Relaxed surfaces of Na2ReO3 (C2/m)

Miller indices refer to the conventional cell with roughly a = 5.3 Å, b = 9.3 Å, c = 5.8 Å, beta = 108.0°. A slab's termination, or an adsorbate's site, needn't be the most stable one. Unless it was free, the lattice is the bulk crystal's, which may come from another functional.

A (131) slab (20 Na, 30 O and 10 Re atoms), relaxed in r2SCAN:
60
Lattice="7.1639 0 0 -3.07 8.4844 0 0 0 24.1851" pbc="T T F"
O 4.722 6.44 6.841
Na 2.303 5.939 7.145
Na 6.671 0.18 7.4
O 1.78 0.33 7.429
Na 3.884 1.611 7.41
Na 0.979 3.102 7.484
O 3.541 4.072 7.455
O 0.018 5.248 7.549
O 5.962 2.638 7.831
Re 5.254 4.742 7.764
Re -0.767 7.074 7.764
O 1.313 7.824 7.868
O 5.393 4.234 9.662
O -0.315 7.289 9.677
O 6.563 0.309 9.767
Na 1.763 0.889 9.817
O 4.107 1.518 9.789
Re 6.022 2.295 9.797
Na 3.071 3.767 9.757
Re 1.603 8.002 9.839
Na 0.318 5.12 9.864
O 0.824 2.941 9.96
Na 4.495 6.628 9.969
O 2.299 6.094 10.106
O 6.139 2.395 11.887
O 1.599 7.827 11.935
Re 0.931 3.03 12.043
O 2.799 3.907 12.041
Na 6.74 0.224 12.089
Na 3.869 1.67 12.09
Na 5.197 4.461 12.083
O 0.429 5.036 12.121
Re 2.301 5.91 12.137
Na -0.631 7.268 12.091
O 1.64 1.113 12.247
O 4.267 6.534 12.268
O 0.92 2.846 14.078
Na 5.881 2.312 14.191
O 2.38 5.996 14.226
Re 1.646 0.951 14.335
Na 2.912 3.811 14.283
O 6.936 0.113 14.405
Na 0.138 5.147 14.418
Re 4.359 6.6 14.354
O -0.901 7.419 14.39
Na 1.474 8.067 14.358
O 3.561 1.663 14.486
O 4.991 4.666 14.488
O 1.934 1.093 16.324
O 4.439 6.281 16.338
Re 3.984 1.888 16.449
Re 5.098 4.198 16.443
O 3.137 3.717 16.535
Na 6.85 0.137 16.74
Na 2.259 5.81 16.679
O 4.564 0.174 16.791
O -0.351 4.826 16.768
Na -0.634 7.312 16.758
Na 0.988 3.016 16.984
O 5.216 2.729 17.721

A (10-1) slab (20 Na, 30 O and 10 Re atoms), relaxed in r2SCAN:
60
Lattice="6.4346 0 0 0 9.407 0 0 0 24.2356" pbc="T T F"
Na 3.114 0 7.386
Na 6.292 0 7.423
O 1.857 2.061 7.436
O 1.648 4.703 7.381
O 1.857 7.346 7.435
Na 6.299 3.165 7.452
Na 6.299 6.241 7.451
O 4.539 4.703 7.61
O 4.64 1.694 7.903
Re 3.074 3.374 7.89
Re 3.074 6.033 7.889
O 4.64 7.712 7.903
O 6.349 0 9.75
O 3.379 2.844 9.722
O 3.378 6.562 9.722
O 3.181 0 9.826
Re 4.769 1.276 9.833
Na 1.265 4.703 9.806
Re 4.769 8.131 9.833
Na 1.525 1.529 9.864
Na 1.525 7.878 9.863
Na 4.783 4.703 9.97
O 6.149 2.869 10.07
O 6.149 6.537 10.07
O 4.801 1.65 11.891
O 4.801 7.756 11.891
Na 3.047 0 12.118
Na 6.265 0 12.118
Re 6.265 3.063 12.118
Na 3.047 3.172 12.118
O 1.134 4.703 12.056
Na 3.047 6.234 12.118
Re 6.265 6.344 12.118
O 4.961 4.703 12.179
O 1.294 1.65 12.344
O 1.294 7.756 12.345
O 6.38 2.869 14.166
O 6.38 6.537 14.166
Na 1.312 4.703 14.265
O 2.913 0 14.41
Re 1.326 1.276 14.402
Na 4.57 1.529 14.372
Na 4.83 4.703 14.43
Na 4.57 7.878 14.372
Re 1.326 8.131 14.403
O 6.18 0 14.486
O 2.716 2.844 14.513
O 2.716 6.562 14.514
O 1.454 1.694 16.332
Re 3.021 3.374 16.346
Re 3.021 6.033 16.346
O 1.455 7.712 16.333
O 1.555 4.703 16.625
Na 2.981 0 16.849
Na 6.238 0 16.813
O 4.237 2.061 16.8
Na 6.23 3.165 16.784
Na 6.23 6.241 16.784
O 4.237 7.346 16.8
O 4.446 4.703 16.854

A (11-1) slab (12 Na, 18 O and 6 Re atoms), relaxed in r2SCAN with the first 12 atoms held:
36
Lattice="5.4337 0 0 -1.8043 6.1765 0 0 0 26.6562" pbc="T T F"
O 4.339 2.628 11.475
Na 0.887 1.669 12.037
Na -0.016 4.758 12.037
O 2.868 0.711 12.598
O 1.875 3.495 12.958
Re 3.599 2.462 13.391
Na 2.764 5.569 13.424
O -0.104 1.568 14.079
O -0.848 4.15 14.059
Na 1.719 0.148 14.715
Re 0.884 3.256 14.748
O 2.608 2.222 15.181
O 1.699 0.53 7.623
Na 1.861 5.6 7.823
Na 2.964 2.383 8.029
O 3.762 4.578 8.679
O 4.619 1.129 8.916
Re 0.902 0.054 9.202
Na 0.023 3.179 9.497
O 0.844 5.352 9.942
O 1.869 1.759 10.017
Re 3.611 0.866 10.677
Na 2.637 3.972 10.686
O 3.571 6.063 11.072
O 1.545 4.965 15.646
Na 3.614 4.007 16.047
Na 4.475 1.024 16.107
O 0.173 3.097 16.642
O -0.914 5.912 17.197
Na 1.831 1.739 17.452
Re 0.892 4.773 17.659
O 3.594 0.396 18.032
Re 3.241 5.21 18.46
O 2.281 3.58 18.633
O -0.5 4.33 19.002
Na 4.18 2.232 19.335
